Relaxed structures: P42/ncm AuBr(001) on P42/mnm SnO2(110)

5 cells of AuBr(001) on 4 of SnO2(110), with [2-10] along [1-12]; the film is strained by +1.6% and −3.1% in the plane and +1.1% along its normal. The learned potential PET-MAD placed the film on the substrate, for up to three pairs of terminations. DFT then relaxed up to 6 Å on each side of the interface, with the rest of the substrate held and the rest of the film rigid, and the same atoms of each slab alone.

The interface (30 Au, 30 Br, 96 O and 48 Sn atoms), relaxed in r2SCAN+rVV10:
204
Lattice="6.4097 6.7203 0 -6.4097 6.7203 0 0 0 51.84" pbc="T T F"
O -0.001 0 6.664
O -3.206 6.721 6.664
O -0.001 6.721 6.664
O 3.204 6.721 6.664
O -1.602 2.111 7.837
O 1.602 2.111 7.837
O -1.603 4.6 7.834
O 1.602 4.6 7.834
Sn -4.808 6.716 7.829
Sn -1.603 6.716 7.829
Sn 1.602 6.716 7.829
Sn 4.807 6.716 7.829
O -1.602 8.831 7.837
O 1.602 8.831 7.837
O -1.603 11.32 7.834
O 1.602 11.32 7.834
Sn -0.001 3.356 8.1
Sn -3.206 10.076 8.1
Sn -0.001 10.076 8.1
Sn 3.204 10.076 8.1
O -3.203 6.716 9.277
O 0.001 6.716 9.277
O 3.206 6.716 9.277
O 0.001 13.437 9.277
O -0.001 3.359 10.093
O 3.204 3.359 10.093
O 0 10.08 10.093
O 3.204 10.08 10.093
Sn -3.205 6.718 11.323
Sn 0 6.718 11.323
Sn 3.205 6.718 11.323
Sn 0 13.438 11.323
Sn -1.603 3.358 11.412
Sn 1.602 3.358 11.412
O -4.807 5.403 11.371
O -1.602 5.403 11.371
O 1.602 5.403 11.371
O 4.807 5.403 11.371
O -4.807 8.033 11.37
O -1.602 8.033 11.37
O 1.602 8.033 11.37
O 4.807 8.033 11.37
Sn -1.603 10.078 11.412
Sn 1.602 10.078 11.412
O -3.205 3.36 12.669
O 0 3.36 12.669
O 3.205 3.36 12.669
O 0 10.08 12.669
O 0 0 13.417
O -3.205 6.72 13.417
O 0 6.72 13.417
O 3.205 6.72 13.417
O -1.602 2.054 14.723
O 1.602 2.054 14.723
Sn -3.205 3.36 14.723
Sn 0 3.36 14.723
Sn 3.205 3.36 14.723
O -1.602 4.666 14.723
O 1.602 4.666 14.723
Sn -4.807 6.72 14.723
Sn -1.602 6.72 14.723
Sn 1.602 6.72 14.723
Sn 4.807 6.72 14.723
O -1.602 8.774 14.723
O 1.602 8.774 14.723
Sn 0 10.08 14.723
O -1.602 11.386 14.723
O 1.602 11.386 14.723
O 0 0 16.029
O -3.205 6.72 16.029
O 0 6.72 16.029
O 3.205 6.72 16.029
O -3.205 3.36 16.777
O 0 3.36 16.777
O 3.205 3.36 16.777
O 0 10.08 16.777
Sn 0 0 18.083
Sn -1.602 3.36 18.083
Sn 1.602 3.36 18.083
O -4.807 5.414 18.083
O -1.602 5.414 18.083
O 1.602 5.414 18.083
O 4.807 5.414 18.083
Sn -3.205 6.72 18.083
Sn 0 6.72 18.083
Sn 3.205 6.72 18.083
O -4.807 8.026 18.083
O -1.602 8.026 18.083
O 1.602 8.026 18.083
O 4.807 8.026 18.083
Sn -1.602 10.08 18.083
Sn 1.602 10.08 18.083
O -3.205 3.36 19.389
O 0 3.36 19.389
O 3.205 3.36 19.389
O 0 10.08 19.389
O 0 0 20.137
O -3.205 6.72 20.137
O 0 6.72 20.137
O 3.205 6.72 20.137
O -1.603 2.044 21.432
O 1.603 2.043 21.435
O -1.602 4.678 21.437
O 1.602 4.678 21.436
Sn -4.805 6.721 21.401
Sn -1.602 6.721 21.408
Sn 1.6 6.721 21.402
Sn 4.807 6.72 21.394
O -1.602 8.763 21.438
O 1.602 8.764 21.433
O -1.602 11.397 21.432
O 1.603 11.398 21.432
Sn -3.205 3.36 21.478
Sn 0 3.36 21.478
Sn 3.205 3.36 21.478
Sn 0 10.081 21.478
O -3.208 6.721 22.734
O 0.002 6.721 22.735
O 3.209 6.724 22.722
O 6.407 6.718 22.721
O -3.204 3.358 23.515
O -0.003 3.358 23.514
O -3.202 10.082 23.514
O 0.001 10.083 23.515
Sn -3.207 6.724 24.733
Sn 0.003 6.719 24.736
Sn 3.208 6.724 24.71
Sn -0.001 13.438 24.709
O 1.613 5.471 24.943
O -4.816 7.972 24.943
O -1.6 7.969 24.948
Sn 1.603 10.081 24.95
Sn -1.601 3.368 24.953
Sn 1.603 3.362 24.95
O -4.811 5.472 24.965
O -1.605 5.474 24.95
O 4.806 5.47 24.957
O 1.608 7.97 24.961
O 4.811 7.97 24.967
Sn -1.602 10.074 24.953
O -3.203 3.369 26.123
O 0.005 3.387 26.12
O -3.208 10.059 26.12
O -0.001 10.069 26.123
Br 0.316 6.075 28.287
Br -3.59 7.528 28.304
Br -1.044 2.069 28.511
Br 4.188 4.811 28.482
Br 1.574 10.166 28.627
Au 2.852 4.138 30.448
Au -0.969 5.471 30.361
Au -4.795 6.784 30.382
Au 1.523 6.818 30.37
Au -2.298 8.131 30.369
Au 0.297 2.75 30.465
Au 4.102 8.113 30.515
Au -0.97 12.213 30.499
Au -3.498 4.117 30.561
Au 0.23 9.492 30.555
Br 1.582 3.449 32.459
Br -2.143 4.857 32.48
Br 2.745 7.429 32.465
Br -1.118 8.754 32.48
Br 0.376 12.889 32.462
Br -0.995 2.099 34.806
Br 4.133 4.787 34.806
Br 0.287 6.131 34.806
Br -3.558 7.475 34.806
Br 1.569 10.164 34.806
Au -0.351 0.764 36.795
Au -1.631 3.452 36.787
Au 0.931 4.796 36.795
Au -2.914 6.14 36.795
Au 3.497 6.14 36.787
Au -0.349 7.484 36.787
Au -4.195 8.828 36.787
Au 2.213 8.829 36.795
Au -1.633 10.172 36.795
Au 0.933 11.516 36.787
Br 1.571 3.448 38.774
Br -2.275 4.792 38.774
Br 2.853 7.48 38.774
Br -0.993 8.824 38.774
Br 0.289 12.856 38.774
Br -0.992 2.113 41.099
Br 4.136 4.801 41.099
Br 0.29 6.146 41.099
Br -3.556 7.489 41.099
Br 1.572 10.178 41.099
Au 0.291 2.776 43.114
Au -3.555 4.121 43.114
Au 2.848 4.118 43.111
Au -0.997 5.462 43.111
Au -4.843 6.806 43.111
Au 1.573 6.809 43.114
Au -2.273 8.153 43.114
Au 4.13 8.15 43.111
Au 0.285 9.494 43.111
Au -0.991 12.185 43.114
Br 1.574 3.446 45.138
Br -2.272 4.79 45.138
Br 2.856 7.478 45.138
Br -0.99 8.822 45.138
Br 0.292 12.854 45.138

The strained slab of P42/ncm AuBr(001) alone (30 Au and 30 Br atoms), relaxed in r2SCAN+rVV10:
60
Lattice="6.4097 6.7203 0 -6.4097 6.7203 0 0 0 30.24" pbc="T T F"
Br -0.991 2.097 6.78
Br 4.137 4.784 6.78
Br 0.292 6.126 6.781
Br -3.555 7.472 6.781
Br 1.574 10.159 6.78
Au 0.286 2.768 8.806
Au -3.559 4.112 8.806
Au 2.854 4.114 8.803
Au -0.992 5.458 8.803
Au -4.838 6.802 8.803
Au 1.568 6.801 8.806
Au -2.278 8.145 8.806
Au 4.136 8.146 8.803
Au 0.29 9.49 8.803
Au -0.996 12.177 8.806
Br 1.569 3.449 10.818
Br -2.276 4.791 10.819
Br 2.852 7.48 10.819
Br -0.995 8.824 10.819
Br 0.287 12.856 10.819
Br -0.995 2.098 13.129
Br 4.133 4.786 13.129
Br 0.287 6.13 13.129
Br -3.559 7.474 13.129
Br 1.569 10.162 13.129
Au -0.351 0.763 15.118
Au -1.631 3.451 15.109
Au 0.931 4.795 15.118
Au -2.915 6.139 15.118
Au 3.496 6.139 15.109
Au -0.349 7.483 15.109
Au -4.195 8.827 15.109
Au 2.213 8.827 15.118
Au -1.633 10.171 15.118
Au 0.932 11.515 15.109
Br 1.571 3.447 17.097
Br -2.275 4.791 17.097
Br 2.853 7.479 17.097
Br -0.993 8.823 17.097
Br 0.289 12.855 17.097
Br -0.993 2.112 19.422
Br 4.135 4.8 19.422
Br 0.289 6.144 19.422
Br -3.557 7.488 19.422
Br 1.571 10.177 19.422
Au 0.29 2.775 21.437
Au -3.555 4.12 21.437
Au 2.848 4.117 21.434
Au -0.998 5.461 21.434
Au -4.844 6.805 21.434
Au 1.572 6.808 21.437
Au 4.13 8.149 21.434
Au -2.273 8.152 21.437
Au 0.284 9.493 21.434
Au -0.991 12.184 21.437
Br 1.573 3.445 23.46
Br -2.272 4.789 23.46
Br 2.855 7.477 23.46
Br -0.99 8.821 23.46
Br 0.291 12.853 23.46
